Relaxed structures from a DFT study of interstitial O near the interface of orthorhombic HfO2(100) on amorphous SiO2

They can include metastable forms and reference structures, such as a clean host or a free molecule. Learned potentials proposed many of the starting structures, and made any amorphous part.

A periodic cell (Hf50O175Si37, charge -1, net moment 1 μB), relaxed in HSE06:
262
Lattice="11.2608 0 0 0.0512 11.2991 0 0 0 25.829" pbc="T T T"
O 9.655 7.985 0.028
O 6.726 1.08 0.141
O 11.178 10.227 0.05
O 2.887 6.019 0.182
O 4.946 7.645 0.234
O 9.285 1.904 0.273
O 0.348 6.777 0.342
O 7.246 8.855 0.272
O 4.894 4.167 0.412
O 2.459 10.93 0.395
Hf 2.406 1.846 0.956
Hf 9.082 4.123 0.952
Hf 1.1 4.968 0.972
Hf 3.558 9.311 1.117
Hf 11.26 8.584 1.212
Hf 5.889 2.803 1.348
Hf 4.631 5.876 1.313
Hf 6.817 10.696 1.27
Hf 10.428 0.62 1.44
Hf 8.203 7.393 1.418
O 4.233 1.62 1.786
O 10.871 3.704 1.842
O 8.765 10.718 1.754
O 6.565 6.208 1.887
O 1.861 8.443 1.909
O 0.95 1.101 2.448
O 7.673 3.335 2.41
O 2.018 3.404 2.425
O 5.323 10.063 2.406
O 8.863 5.602 2.576
O 9.893 7.915 2.571
O 6.47 1.026 2.718
O 3.206 5.578 2.664
O 4.156 7.888 2.657
O 10.997 10.204 2.683
O 0.723 6.128 2.95
O 5.295 4.03 3.011
O 7.488 8.656 2.991
O 3.028 10.693 3.018
O 9.77 1.636 3.105
Hf 4.605 0.523 3.611
Hf 0.265 2.849 3.615
Hf 7.042 5.11 3.65
Hf 2.421 7.308 3.629
Hf 9.249 9.667 3.731
Hf 7.927 1.817 4.024
Hf 3.425 4.07 4.018
Hf 10.272 6.288 4.03
Hf 5.643 8.566 3.976
Hf 1.27 10.844 3.987
O 3.498 1.982 4.453
O 10.302 4.232 4.514
O 5.81 6.51 4.48
O 1.256 8.763 4.511
O 8.079 11.069 4.532
O 0.517 1.294 5.006
O 7.277 3.566 5.041
O 5.054 10.327 5.016
O 2.747 5.815 5.116
O 9.537 8.088 5.063
O 1.672 3.551 5.192
O 8.442 5.817 5.206
O 3.933 8.062 5.247
O 6.164 1.301 5.299
O 10.686 10.347 5.262
O 4.662 4.263 5.709
O 0.182 6.527 5.723
O 6.932 8.801 5.681
O 2.467 11.059 5.709
O 9.134 2.033 5.751
Hf 2.291 1.81 6.268
Hf 9.07 4.083 6.292
Hf 4.554 6.336 6.279
Hf 0.079 8.611 6.282
Hf 6.827 10.858 6.282
Hf 10.319 0.635 6.619
Hf 8.097 7.412 6.611
Hf 3.63 9.652 6.62
Hf 5.83 2.876 6.652
Hf 1.362 5.122 6.655
O 10.899 3.975 7.15
O 6.402 6.224 7.107
O 1.913 8.527 7.14
O 4.118 1.736 7.166
O 8.643 10.787 7.173
O 0.822 1.155 7.561
O 9.878 7.937 7.65
O 5.391 10.207 7.632
O 7.605 3.433 7.689
O 3.144 5.653 7.679
O 8.746 5.677 7.825
O 4.254 7.946 7.839
O 11.005 10.191 7.828
O 6.497 1.159 7.934
O 2.002 3.383 7.865
O 0.767 6.232 8.342
O 7.509 8.54 8.33
O 9.732 1.74 8.418
O 5.241 3.95 8.399
O 3.063 10.792 8.361
Hf 4.708 0.663 8.946
Hf 0.199 2.877 8.919
Hf 6.915 5.203 8.895
Hf 2.497 7.397 8.89
Hf 9.217 9.705 8.886
Hf 10.186 6.381 9.207
Hf 1.235 10.796 9.199
Hf 7.889 1.907 9.317
Hf 3.411 4.037 9.335
Hf 5.672 8.661 9.271
O 5.66 6.569 9.668
O 1.202 8.718 9.666
O 10.221 4.312 9.8
O 8.233 11.214 9.946
O 3.53 1.991 9.962
O 0.692 1.256 10.054
O 2.732 5.816 10.247
O 9.565 8.136 10.238
O 5.129 10.43 10.209
O 7.279 3.692 10.364
O 8.358 5.971 10.387
O 10.676 10.349 10.383
O 1.556 3.563 10.488
O 3.861 8.18 10.517
O 6.145 1.444 10.561
O 6.92 8.88 10.934
O 4.634 4.302 11.038
O 11.28 6.492 11.026
O 9.1 2.178 11.142
O 2.259 10.834 11.116
Hf 4.427 6.403 11.435
Hf 0.13 8.606 11.443
Hf 2.153 1.653 11.542
Hf 8.97 4.289 11.473
Hf 6.663 10.895 11.612
Hf 9.85 0.339 11.762
Hf 8.195 7.564 11.849
Hf 1.238 5.141 11.915
Hf 5.877 3.034 12.082
O 6.353 6.362 12.149
O 1.813 8.258 12.321
Hf 3.312 9.528 12.324
O 0.35 1.407 12.529
O 10.768 3.943 12.491
O 8.385 10.732 12.513
O 2.991 5.845 12.812
O 3.52 0.961 12.903
O 9.892 8.121 12.897
O 2.084 3.3 12.983
O 8.754 5.805 12.969
O 10.956 10.272 12.968
O 6.139 1.227 13.063
O 5.188 10.334 13.067
O 7.406 3.852 13.16
O 4.596 7.734 13.161
O 9.358 1.923 13.392
Si 10.906 2.589 13.353
O 4.627 3.38 13.596
Si 6.07 7.218 13.563
O 7.274 8.24 13.555
Si 4.831 0.511 13.74
O 0.792 5.821 13.788
Si 10.323 9.219 14.029
Si 7.775 5.161 14.114
Si 3.147 3.464 14.228
O 2.729 9.836 14.222
Si 2.275 6.081 14.318
O 6.45 6.005 14.613
O 0.072 2.688 14.872
O 0.327 8.686 14.864
O 2.905 4.817 15.096
O 9.193 9.568 15.134
O 2.548 7.386 15.211
Si 1.905 8.876 15.2
O 4.818 0.694 15.365
O 2.876 2.319 15.367
O 8.669 4.978 15.452
O 0.436 0.279 16.012
Si 11.17 1.786 16.189
Si 4.107 1.854 16.286
O 9.511 7.325 16.449
O 9.579 1.665 16.506
O 5.053 3.17 16.504
Si 9.211 8.912 16.622
Si 9.394 5.738 16.694
O 1.822 9.467 16.734
O 10.782 4.969 17.024
Si 0.599 10.429 17.163
O 7.497 3.059 17.269
O 0.634 2.622 17.366
O 7.783 9.121 17.414
O 10.439 9.647 17.406
Si 6.04 3.568 17.709
O 3.672 1.419 17.805
Si 8.72 2.164 17.771
Si 11.07 3.794 18.113
O 6.098 5.136 18.139
O 8.626 5.548 18.091
O 0.909 11.261 18.522
O 8.122 0.899 18.567
O 9.72 3.07 18.678
Si 7.071 8.894 18.873
O 5.571 2.726 19.007
Si 7.335 5.793 18.988
O 5.456 9.033 19.156
Si 4.24 1.855 19.274
O 7.308 7.364 19.284
O 0.651 4.334 19.351
O 1.274 6.891 19.691
Si 8.43 0.092 19.924
O 7.769 9.947 19.885
Si 0.331 10.917 19.985
O 4.663 0.537 20.085
O 0.534 9.341 20.115
O 10.045 11.23 20.107
O 3.302 2.68 20.331
O 7.474 5.067 20.418
Si 1.163 5.43 20.377
O 3.081 8.719 20.39
Si 1.555 8.216 20.577
Si 4.686 8.783 20.58
O 2.637 5.097 20.91
O 0.998 0.459 21.14
O 7.943 0.967 21.168
O 5.087 4.361 21.186
O 5.184 7.442 21.339
Si 3.576 3.9 21.395
Si 4.676 0.194 21.669
Si 6.581 4.635 21.686
O 0.197 5.514 21.677
O 5.066 9.927 21.665
O 1.109 7.918 22.107
O 7.221 3.288 22.277
O 3.267 0.451 22.354
Si 7.231 1.69 22.387
O 5.74 1.089 22.487
Si 1.698 0.672 22.559
O 6.491 5.787 22.822
Si 0.471 6.612 22.841
Si 5.457 7.034 22.884
O 3.377 3.655 22.99
O 1.393 2.144 23.153
O 4.083 6.699 23.644
O 8.077 1.396 23.741
O 10.369 6.775 23.682
O 6.163 8.233 23.737
O 1.252 10.887 23.664
O 1.624 6.205 23.875
Si 2.522 2.856 24.119
Si 2.831 6.961 24.671
O 3.324 1.749 24.951
Si 7.915 1.92 25.24
O 2.661 8.485 25.166
Si 5.869 8.683 25.243
Si 1.158 11.071 25.249
Si 10.156 6.442 25.271
O 1.886 3.585 25.479
O 10.646 4.798 25.515
O 7.432 3.419 25.6
O 5.201 10.105 25.631
O 0.596 1.237 25.759
O 8.61 5.898 25.811

A periodic cell (Hf50O175Si37, charge -1, net moment 1 μB), relaxed in HSE06:
262
Lattice="11.2608 0 0 0.0512 11.2991 0 0 0 25.829" pbc="T T T"
O 9.654 7.996 0.028
O 11.18 10.235 0.046
O 6.727 1.088 0.133
O 2.885 6.023 0.198
O 4.944 7.647 0.234
O 9.287 1.915 0.275
O 0.343 6.783 0.349
O 7.244 8.858 0.266
O 4.895 4.175 0.408
O 2.461 10.935 0.393
Hf 2.407 1.854 0.953
Hf 9.081 4.133 0.951
Hf 1.096 4.973 0.968
Hf 3.559 9.316 1.115
Hf 11.261 8.594 1.211
Hf 5.891 2.812 1.344
Hf 4.635 5.88 1.319
Hf 6.819 10.703 1.26
Hf 10.43 0.628 1.436
Hf 8.205 7.403 1.419
O 8.767 10.724 1.746
O 4.235 1.629 1.78
O 10.869 3.712 1.841
O 6.568 6.218 1.888
O 1.861 8.452 1.91
O 0.953 1.111 2.442
O 7.675 3.344 2.408
O 2.019 3.416 2.42
O 5.326 10.072 2.401
O 8.865 5.611 2.576
O 9.896 7.924 2.571
O 6.473 1.035 2.708
O 3.216 5.588 2.676
O 4.157 7.9 2.658
O 10.998 10.214 2.679
O 5.298 4.04 3.006
O 0.728 6.134 2.951
O 7.489 8.665 2.989
O 3.031 10.702 3.013
O 9.772 1.644 3.101
Hf 4.609 0.533 3.604
Hf 0.268 2.858 3.611
Hf 7.044 5.121 3.649
Hf 2.423 7.316 3.63
Hf 9.25 9.677 3.727
Hf 7.928 1.828 4.016
Hf 3.428 4.08 4.021
Hf 10.275 6.297 4.028
Hf 5.645 8.576 3.974
Hf 1.274 10.852 3.982
O 3.498 1.99 4.445
O 10.306 4.242 4.512
O 5.814 6.521 4.481
O 1.258 8.772 4.51
O 8.08 11.08 4.524
O 0.519 1.302 4.997
O 7.279 3.577 5.04
O 5.055 10.337 5.012
O 2.746 5.826 5.122
O 9.537 8.098 5.061
O 1.675 3.559 5.194
O 8.446 5.827 5.206
O 3.937 8.07 5.248
O 6.162 1.314 5.286
O 10.689 10.356 5.255
O 9.134 2.044 5.743
O 4.665 4.275 5.706
O 0.182 6.538 5.723
O 6.934 8.813 5.679
O 2.472 11.069 5.701
Hf 2.296 1.816 6.262
Hf 9.073 4.093 6.29
Hf 4.559 6.345 6.281
Hf 0.074 8.622 6.279
Hf 6.83 10.873 6.274
Hf 10.319 0.646 6.608
Hf 5.838 2.887 6.648
Hf 8.095 7.424 6.611
Hf 3.635 9.663 6.615
Hf 1.363 5.135 6.656
O 10.903 3.983 7.147
O 6.405 6.234 7.109
O 1.912 8.548 7.137
O 4.12 1.752 7.16
O 8.645 10.798 7.16
O 0.827 1.159 7.547
O 9.877 7.947 7.648
O 5.397 10.216 7.628
O 7.614 3.442 7.688
O 3.147 5.666 7.682
O 8.749 5.687 7.827
O 4.256 7.962 7.842
O 10.994 10.202 7.823
O 6.498 1.173 7.913
O 2 3.396 7.876
O 0.769 6.25 8.339
O 7.511 8.547 8.332
O 9.747 1.747 8.401
O 5.249 3.966 8.39
O 3.066 10.807 8.351
Hf 4.727 0.664 8.93
Hf 0.202 2.891 8.917
Hf 6.923 5.209 8.9
Hf 2.493 7.424 8.885
Hf 9.204 9.733 8.895
Hf 10.181 6.41 9.199
Hf 1.227 10.807 9.166
Hf 7.906 1.908 9.315
Hf 3.418 4.057 9.327
Hf 5.68 8.675 9.278
O 5.673 6.587 9.671
O 1.183 8.742 9.652
O 10.262 4.338 9.801
O 8.162 11.199 9.902
O 0.733 1.276 10.032
O 3.571 2.002 9.955
O 2.729 5.843 10.239
O 9.562 8.165 10.24
O 5.132 10.444 10.212
O 7.285 3.697 10.365
O 8.384 5.961 10.394
O 10.661 10.414 10.401
O 1.618 3.567 10.529
O 3.866 8.198 10.515
O 6.152 1.462 10.559
O 4.648 4.333 11.013
O 11.284 6.547 11.008
O 6.935 8.888 10.95
O 9.121 2.173 11.079
O 2.261 10.827 11.077
Hf 4.428 6.419 11.429
Hf 0.125 8.66 11.44
Hf 2.197 1.604 11.499
Hf 9.001 4.253 11.476
Hf 6.687 10.91 11.607
Hf 9.902 0.418 11.842
Hf 8.2 7.544 11.847
Hf 1.222 5.205 11.859
Hf 5.856 3.038 12.051
O 6.355 6.357 12.143
O 1.821 8.27 12.294
Hf 3.323 9.55 12.326
O 10.837 3.959 12.425
O 0.442 1.353 12.528
O 8.394 10.842 12.543
O 3.003 5.785 12.807
O 3.481 0.851 12.91
O 9.893 8.116 12.891
O 8.753 5.765 12.97
O 10.962 10.259 12.997
O 6.098 1.242 13.052
O 1.844 3.221 13.129
O 5.221 10.312 13.074
O 7.366 3.823 13.17
O 4.596 7.721 13.16
O 9.598 2.061 13.42
Si 11.261 2.683 13.355
O 4.453 3.308 13.486
Si 6.073 7.205 13.561
O 7.285 8.217 13.561
Si 4.828 0.481 13.74
O 0.792 5.842 13.755
Si 10.334 9.19 14.043
Si 7.765 5.13 14.113
O 2.739 9.807 14.229
Si 3.053 3.413 14.268
Si 2.274 6.057 14.301
O 6.438 5.98 14.604
O 0.125 2.674 14.946
O 0.34 8.643 14.865
O 2.851 4.781 15.109
O 2.569 7.352 15.2
Si 1.917 8.839 15.199
O 9.207 9.539 15.151
O 4.82 0.676 15.363
O 2.852 2.268 15.408
O 8.651 4.959 15.457
O 0.431 0.243 16.043
Si 11.159 1.749 16.226
Si 4.11 1.821 16.298
O 9.565 1.625 16.524
O 5.035 3.158 16.488
O 9.521 7.293 16.453
Si 9.224 8.88 16.637
Si 9.387 5.707 16.696
O 1.837 9.424 16.733
O 10.765 4.917 17.025
O 7.477 3.045 17.237
Si 0.618 10.383 17.178
O 0.601 2.562 17.438
O 7.797 9.095 17.428
O 10.459 9.6 17.424
Si 6.029 3.567 17.688
O 3.693 1.385 17.816
Si 8.685 2.143 17.767
Si 11.033 3.759 18.139
O 6.093 5.136 18.116
O 8.621 5.537 18.097
O 0.963 11.19 18.542
O 8.056 0.894 18.568
O 9.668 3.051 18.69
Si 7.072 8.879 18.885
O 5.565 2.74 18.996
Si 7.326 5.78 18.985
O 5.456 9.028 19.162
Si 4.252 1.848 19.28
O 7.296 7.348 19.297
O 0.597 4.325 19.375
O 1.237 6.887 19.701
Si 8.416 0.088 19.914
O 7.773 9.932 19.895
Si 0.324 10.904 19.99
O 10.041 11.258 20.029
O 4.703 0.546 20.1
O 0.488 9.33 20.186
O 3.296 2.668 20.324
O 7.457 5.044 20.409
Si 1.135 5.424 20.384
O 3.061 8.712 20.361
Si 1.539 8.207 20.589
Si 4.665 8.773 20.575
O 2.617 5.086 20.89
O 0.965 0.465 21.148
O 7.954 0.949 21.179
O 5.068 4.362 21.176
O 5.157 7.433 21.339
Si 3.559 3.895 21.383
Si 4.676 0.186 21.679
Si 6.563 4.622 21.679
O 0.19 5.504 21.698
O 5.029 9.913 21.669
O 1.147 7.892 22.129
O 3.257 0.471 22.333
O 7.193 3.271 22.27
Si 7.233 1.674 22.391
O 5.752 1.05 22.514
Si 1.688 0.679 22.555
O 6.478 5.778 22.812
Si 0.478 6.601 22.858
Si 5.444 7.026 22.882
O 3.363 3.656 22.98
O 1.38 2.149 23.152
O 8.093 1.404 23.742
O 4.076 6.689 23.651
O 10.372 6.788 23.687
O 6.156 8.225 23.733
O 1.259 10.889 23.663
O 1.62 6.183 23.901
Si 2.513 2.86 24.114
Si 2.829 6.956 24.681
O 3.318 1.753 24.944
Si 7.92 1.929 25.238
O 2.656 8.483 25.167
Si 5.866 8.683 25.239
Si 1.161 11.076 25.247
Si 10.154 6.452 25.274
O 1.884 3.59 25.476
O 10.643 4.806 25.511
O 7.433 3.427 25.597
O 5.199 10.106 25.624
O 0.597 1.243 25.755
O 8.608 5.908 25.811

A periodic cell (Hf50O175Si37, charge -2), relaxed in HSE06:
262
Lattice="11.2608 0 0 0.0512 11.2991 0 0 0 25.829" pbc="T T T"
O 9.649 7.988 0.031
O 11.176 10.222 0.043
O 6.718 1.081 0.127
O 2.885 6.02 0.184
O 4.942 7.639 0.239
O 9.28 1.904 0.265
O 0.347 6.783 0.341
O 7.24 8.858 0.273
O 4.893 4.176 0.396
O 2.453 10.933 0.396
Hf 2.394 1.847 0.962
Hf 9.074 4.129 0.951
Hf 1.098 4.975 0.986
Hf 3.552 9.322 1.14
Hf 11.252 8.586 1.22
Hf 5.877 2.808 1.339
Hf 4.625 5.872 1.326
Hf 6.809 10.703 1.27
Hf 10.418 0.619 1.438
Hf 8.195 7.395 1.423
O 8.757 10.719 1.742
O 4.223 1.626 1.781
O 10.862 3.705 1.835
O 6.561 6.21 1.882
O 1.854 8.444 1.908
O 0.941 1.099 2.442
O 7.659 3.338 2.399
O 2.003 3.403 2.418
O 5.317 10.061 2.408
O 8.855 5.603 2.571
O 9.884 7.916 2.575
O 6.458 1.03 2.698
O 3.178 5.575 2.656
O 4.145 7.885 2.663
O 10.984 10.206 2.678
O 0.707 6.129 2.945
O 5.277 4.048 2.99
O 7.478 8.652 2.991
O 3.021 10.69 3.007
O 9.756 1.639 3.09
Hf 4.603 0.527 3.617
Hf 0.25 2.849 3.615
Hf 2.411 7.307 3.64
Hf 7.032 5.114 3.652
Hf 9.239 9.666 3.739
Hf 7.912 1.819 4.017
Hf 3.409 4.071 4.02
Hf 10.258 6.289 4.037
Hf 5.635 8.565 3.988
Hf 1.262 10.84 3.988
O 3.477 1.983 4.436
O 10.287 4.232 4.504
O 5.796 6.507 4.474
O 1.245 8.762 4.507
O 8.057 11.07 4.513
O 0.501 1.291 4.995
O 7.257 3.566 5.031
O 5.035 10.325 5.013
O 2.73 5.814 5.111
O 9.52 8.088 5.067
O 1.654 3.552 5.183
O 8.43 5.815 5.203
O 10.679 10.341 5.249
O 6.135 1.303 5.261
O 3.923 8.056 5.253
O 9.117 2.031 5.726
O 4.644 4.262 5.696
O 0.168 6.528 5.719
O 6.917 8.796 5.679
O 2.454 11.056 5.698
Hf 2.271 1.811 6.268
Hf 9.053 4.08 6.295
Hf 4.538 6.331 6.292
Hf 0.058 8.614 6.296
Hf 6.805 10.865 6.283
Hf 10.301 0.633 6.614
Hf 5.812 2.87 6.648
Hf 8.083 7.414 6.629
Hf 3.603 9.647 6.633
Hf 1.343 5.123 6.662
O 4.094 1.734 7.145
O 10.883 3.973 7.137
O 6.387 6.221 7.104
O 1.893 8.513 7.135
O 8.635 10.763 7.134
O 0.811 1.151 7.554
O 5.373 10.19 7.622
O 7.591 3.425 7.679
O 3.124 5.651 7.672
O 9.868 7.934 7.657
O 8.735 5.671 7.825
O 10.993 10.196 7.826
O 6.457 1.152 7.87
O 1.98 3.384 7.856
O 4.226 7.938 7.852
O 0.75 6.232 8.341
O 7.494 8.517 8.335
O 9.718 1.72 8.357
O 5.226 3.951 8.381
O 3.032 10.786 8.354
Hf 4.691 0.654 8.935
Hf 0.185 2.866 8.92
Hf 6.909 5.19 8.902
Hf 2.468 7.394 8.909
Hf 9.199 9.729 8.907
Hf 10.172 6.387 9.228
Hf 1.2 10.815 9.221
Hf 7.883 1.873 9.298
Hf 3.396 4.032 9.336
Hf 5.662 8.642 9.274
O 5.645 6.551 9.667
O 1.173 8.734 9.668
O 10.235 4.316 9.795
O 8.044 11.144 9.813
O 3.512 1.992 9.919
O 0.704 1.28 10.06
O 2.729 5.811 10.235
O 9.541 8.149 10.248
O 5.089 10.409 10.192
O 7.252 3.682 10.361
O 8.364 5.942 10.391
O 10.624 10.42 10.404
O 6.1 1.441 10.528
O 1.544 3.575 10.479
O 3.839 8.163 10.537
O 9.086 2.126 10.965
O 4.616 4.28 11.039
O 11.273 6.504 11.029
O 6.866 8.826 10.953
O 2.263 10.841 11.122
Hf 4.418 6.379 11.441
Hf 0.086 8.66 11.442
Hf 8.985 4.21 11.457
Hf 2.164 1.683 11.554
Hf 6.645 10.875 11.563
Hf 1.191 5.12 11.937
Hf 8.187 7.535 11.857
Hf 9.837 0.449 11.961
Hf 5.894 3.02 12.068
O 6.349 6.306 12.151
O 1.766 8.289 12.329
Hf 3.291 9.516 12.304
O 8.366 10.664 12.434
O 10.755 3.875 12.522
O 0.451 1.432 12.592
O 2.937 5.891 12.787
O 3.562 1.013 12.892
O 2.187 3.351 12.939
O 8.765 5.769 12.949
O 9.888 8.103 12.908
O 6.168 1.203 13.033
O 5.168 10.323 13.047
O 10.961 10.253 12.994
O 7.461 3.788 13.155
O 4.605 7.682 13.187
O 9.49 1.735 13.525
Si 10.87 2.527 13.454
O 4.706 3.415 13.617
Si 6.075 7.15 13.572
O 7.277 8.176 13.575
Si 4.854 0.505 13.717
O 0.775 5.795 13.823
Si 10.321 9.197 14.039
Si 7.812 5.11 14.102
Si 3.209 3.494 14.208
O 2.727 9.84 14.22
Si 2.265 6.091 14.314
O 6.476 5.931 14.612
O 0.209 2.78 14.913
O 0.317 8.682 14.898
O 2.96 4.849 15.075
O 9.18 9.552 15.133
O 2.533 7.393 15.217
Si 1.901 8.887 15.2
O 4.848 0.693 15.348
O 2.93 2.351 15.351
O 8.715 4.971 15.448
O 0.468 0.319 16.018
Si 11.232 1.841 16.188
Si 4.148 1.86 16.265
O 9.642 1.729 16.522
O 5.107 3.164 16.506
O 9.533 7.328 16.472
Si 9.221 8.915 16.623
Si 9.418 5.736 16.696
O 1.825 9.488 16.735
O 10.806 4.98 17.057
Si 0.603 10.458 17.154
O 7.539 3.076 17.307
O 0.684 2.635 17.411
O 7.792 9.12 17.419
O 10.439 9.678 17.399
Si 6.072 3.567 17.722
O 3.699 1.431 17.788
Si 8.773 2.186 17.786
Si 11.106 3.803 18.14
O 8.632 5.554 18.088
O 6.107 5.137 18.158
O 0.904 11.277 18.527
O 8.18 0.899 18.558
O 9.756 3.085 18.721
Si 7.083 8.899 18.876
O 5.593 2.721 19.016
Si 7.351 5.799 18.991
O 5.468 9.038 19.161
Si 4.249 1.862 19.262
O 7.32 7.37 19.295
O 0.687 4.348 19.376
O 1.311 6.904 19.706
Si 8.448 0.099 19.924
O 7.778 9.958 19.884
Si 0.342 10.924 19.989
O 4.649 0.538 20.079
O 0.548 9.347 20.111
O 10.056 11.223 20.154
O 3.317 2.695 20.324
O 7.493 5.08 20.426
Si 1.191 5.447 20.395
O 3.096 8.747 20.41
Si 1.573 8.234 20.589
Si 4.703 8.798 20.589
O 2.66 5.112 20.938
O 1.021 0.464 21.138
O 7.938 0.985 21.152
O 5.107 4.361 21.194
O 5.191 7.453 21.347
Si 3.594 3.902 21.402
Si 4.682 0.207 21.665
Si 6.599 4.647 21.692
O 0.21 5.535 21.683
O 5.096 9.945 21.666
O 1.114 7.94 22.116
O 7.246 3.304 22.284
O 3.278 0.447 22.363
Si 7.239 1.705 22.38
O 5.74 1.121 22.471
Si 1.709 0.676 22.563
O 6.501 5.799 22.826
Si 0.477 6.632 22.85
Si 5.46 7.041 22.893
O 3.393 3.648 22.994
O 1.402 2.15 23.149
O 4.086 6.698 23.646
O 8.077 1.393 23.734
O 10.372 6.789 23.685
O 6.158 8.243 23.744
O 1.252 10.891 23.662
O 1.631 6.218 23.877
Si 2.527 2.859 24.126
Si 2.838 6.969 24.68
O 3.321 1.748 24.955
Si 7.911 1.92 25.234
O 2.667 8.493 25.167
Si 1.154 11.07 25.25
Si 10.154 6.447 25.275
Si 5.859 8.684 25.255
O 1.885 3.589 25.479
O 10.644 4.805 25.514
O 7.429 3.421 25.587
O 5.191 10.106 25.638
O 0.588 1.237 25.752
O 8.605 5.902 25.806
